Relaxed surfaces of LaBaPd2As2O2 (Pmma)

Miller indices refer to the conventional cell with roughly a = 6.1 Å, b = 6.1 Å, c = 8.8 Å. A slab's termination, or an adsorbate's site, needn't be the most stable one. Unless it was free, the lattice is the bulk crystal's, which may come from another functional.

A (001) slab (4 As, 2 Ba, 2 La, 4 O and 4 Pd atoms), relaxed in RPBE with the first 4 atoms held:
16
Lattice="6.212 0 0 0 6.3482 0 0 0 22.8437" pbc="T T F"
As 4.659 3.174 10.248
As 1.553 0 10.274
Ba 1.553 3.174 12.403
La 4.659 0 12.676
As 4.659 0 7.932
As 1.553 3.174 7.958
Pd 3.109 1.575 9.113
Pd 6.209 1.575 9.113
Pd 3.109 4.773 9.113
Pd 6.209 4.773 9.113
O 3.129 1.446 13.782
O 6.189 1.446 13.782
O 3.129 4.902 13.782
O 6.189 4.902 13.782
La 1.553 0 14.645
Ba 4.659 3.174 14.935

A (001) slab (4 As, 2 Ba, 2 La, 4 O and 4 Pd atoms), relaxed in RPBE with the first 8 atoms held:
16
Lattice="6.212 0 0 0 6.3482 0 0 0 22.8437" pbc="T T F"
As 4.659 0 6.682
As 1.553 3.174 6.708
Pd 3.109 1.575 7.863
Pd 6.209 1.575 7.863
Pd 3.109 4.773 7.863
Pd 6.209 4.773 7.863
As 1.553 0 9.024
As 4.659 3.174 8.998
Ba 1.553 3.174 10.883
La 4.659 0 11.161
O 3.131 1.447 12.289
O 6.187 1.447 12.289
O 3.131 4.901 12.289
O 6.187 4.901 12.289
La 1.553 0 13.124
Ba 4.659 3.174 13.409

A (001) slab with CO added as an adsorbate (4 As, 2 Ba, 1 C, 2 La, 5 O and 4 Pd atoms), relaxed in RPBE with the first 8 atoms held:
18
Lattice="6.212 0 0 0 6.3482 0 0 0 22.8437" pbc="T T F"
As 4.659 0 6.682
As 1.553 3.174 6.708
Pd 3.109 1.575 7.863
Pd 6.209 1.575 7.863
Pd 3.109 4.773 7.863
Pd 6.209 4.773 7.863
As 1.553 0 9.024
As 4.659 3.174 8.998
Ba 1.555 3.177 10.9
La 4.662 0.001 11.179
O 3.14 1.457 12.293
O 6.182 1.457 12.294
O 3.14 4.896 12.297
O 6.182 4.896 12.299
La 1.556 0.005 13.148
Ba 4.661 3.176 13.419
C 1.577 0.073 16.098
O 1.587 0.095 17.262
